Relaxed structures: Li2CdSiO4

In Li2CdSiO4, one Si atom in 4 was replaced by Sb or Bi. All runs used one cell of 32 atoms, in which the atoms and the lattice relaxed.

Li2CdSiO4 (Pmn21), relaxed in r2SCAN (VASP):
{"group": "Pmn2_1", "cell": {"a": 6.527, "b": 5.313, "c": 5.043}, "sites": [["Cd", "2a", 0, 0.3207, 0.4959], ["Li", "4b", 0.25, 0.1709, 0.9995], ["O", "2a", 0, 0.3849, 0.9341], ["O", "2a", 0, 0.7129, 0.3305], ["O", "4b", 0.2017, 0.8281, 0.8819], ["Si", "2a", 0, 0.6879, 0.0068]]}

Sb substituting for Si in Li2CdSiO4 (Pmn21), 1 in 4, relaxed in r2SCAN (VASP):
32
Lattice="0 5.4235 5.1417 0 -5.4066 5.1236 6.6136 0.0085 5.1327" pbc="T T T"
Li 1.726 0.904 2.469
Cd 0 -1.653 2.729
O 2.025 -0.917 3.19
O 0 1.537 3.176
Si 0 -3.707 5.043
Li 1.753 -0.989 5.117
Li 4.942 -0.854 5.142
Sb 0 1.714 5.113
Cd 3.33 1.802 5.145
O 0 -2.077 5.378
O 0 3.596 5.624
O 1.334 -4.432 5.665
O 5.28 0.983 5.674
O 1.52 0.771 5.852
O 3.332 -1.575 6.042
Cd 0 -1.676 7.588
Li 4.888 0.913 7.601
Si 3.294 -1.692 7.68
Si 3.319 3.723 7.689
Li 1.703 0.917 7.796
O 3.307 -3.304 8.057
O 3.307 2.111 8.066
O 1.957 -0.969 8.308
O 4.588 -0.909 8.322
O 4.657 4.446 8.317
O 0 1.586 8.544
Li 4.861 -0.98 10.249
Li 1.672 -0.845 10.275
Cd 3.284 1.81 10.278
O 5.094 0.78 10.985
O 3.281 -1.567 11.175
Li 4.911 0.925 12.929

Sb substituting for Si in Li2CdSiO4 (Pmn21), 1 in 4, relaxed in PBEsol (VASP):
32
Lattice="0 5.4652 5.158 0 -5.4495 5.1413 6.5708 0.0078 5.1497" pbc="T T T"
Li 1.714 0.909 2.478
Cd 0 -1.701 2.721
O 1.997 -0.924 3.196
O 0 1.563 3.191
Si 0 -3.728 5.065
Li 1.731 -0.993 5.135
Sb 0 1.738 5.138
Li 4.897 -0.855 5.153
Cd 3.309 1.841 5.154
O 0 -2.094 5.416
O 0 3.632 5.642
O 1.338 -4.471 5.685
O 5.233 0.987 5.694
O 1.53 0.781 5.871
O 3.31 -1.601 6.058
Cd 0 -1.725 7.619
Li 4.857 0.917 7.628
Si 3.275 -1.715 7.705
Si 3.296 3.742 7.713
Li 1.695 0.915 7.825
O 3.287 -3.332 8.094
O 3.284 2.126 8.102
O 1.933 -0.977 8.332
O 4.574 -0.917 8.345
O 4.637 4.481 8.34
O 0 1.612 8.572
Li 4.84 -0.985 10.284
Li 1.673 -0.847 10.303
Cd 3.261 1.848 10.304
O 5.04 0.789 11.021
O 3.261 -1.593 11.208
Li 4.876 0.923 12.975

Bi substituting for Si in Li2CdSiO4 (Pmn21), 1 in 4, spin-polarized, relaxed in r2SCAN (VASP):
32
Lattice="0 5.4766 5.1575 0 -5.4507 5.1297 6.6205 0.013 5.1436" pbc="T T T"
Li 1.728 0.92 2.449
Cd 0 -1.628 2.755
O 0 1.556 3.075
O 2.043 -0.922 3.199
Si 0 -3.72 5.017
Li 1.796 -0.999 5.131
Li 4.933 -0.824 5.155
Bi 0 1.761 5.164
Cd 3.333 1.825 5.162
O 0 -2.088 5.359
O 1.337 -4.443 5.635
O 5.284 1.021 5.649
O 0 3.812 5.692
O 1.634 0.71 5.915
O 3.354 -1.621 6.065
Cd 0 -1.71 7.571
Li 4.893 0.933 7.593
Si 3.297 -1.717 7.703
Si 3.324 3.746 7.717
Li 1.725 0.9 7.832
O 3.308 -3.325 8.095
O 3.312 2.139 8.109
O 1.946 -1.007 8.324
O 4.577 -0.909 8.343
O 4.675 4.457 8.338
O 0 1.633 8.532
Li 4.825 -0.986 10.275
Li 1.687 -0.811 10.298
Cd 3.288 1.838 10.305
O 4.986 0.723 11.059
O 3.266 -1.608 11.209
Li 4.895 0.913 12.976

Bi substituting for Si in Li2CdSiO4 (Pmn21), 1 in 4, spin-polarized, relaxed in PBEsol (VASP):
32
Lattice="0 5.5066 5.1708 0 -5.486 5.1487 6.585 0.0103 5.1597" pbc="T T T"
Li 1.713 0.917 2.458
Cd 0 -1.678 2.748
O 0 1.583 3.085
O 2.016 -0.928 3.205
Si 0 -3.738 5.044
Li 1.773 -1.006 5.146
Li 4.914 -0.841 5.172
Bi 0 1.762 5.174
Cd 3.322 1.856 5.17
O 0 -2.102 5.397
O 1.338 -4.482 5.66
O 5.247 1.014 5.671
O 0 3.801 5.709
O 1.645 0.724 5.927
O 3.333 -1.64 6.08
Cd 0 -1.747 7.602
Li 4.872 0.927 7.618
Si 3.278 -1.734 7.728
Si 3.307 3.763 7.739
Li 1.719 0.911 7.856
O 3.287 -3.346 8.132
O 3.298 2.15 8.143
O 1.925 -1.004 8.347
O 4.569 -0.917 8.365
O 4.66 4.492 8.359
O 0 1.652 8.562
Li 4.812 -0.996 10.305
Li 1.671 -0.831 10.332
Cd 3.263 1.867 10.33
O 4.94 0.734 11.087
O 3.252 -1.63 11.24
Li 4.866 0.921 13.016
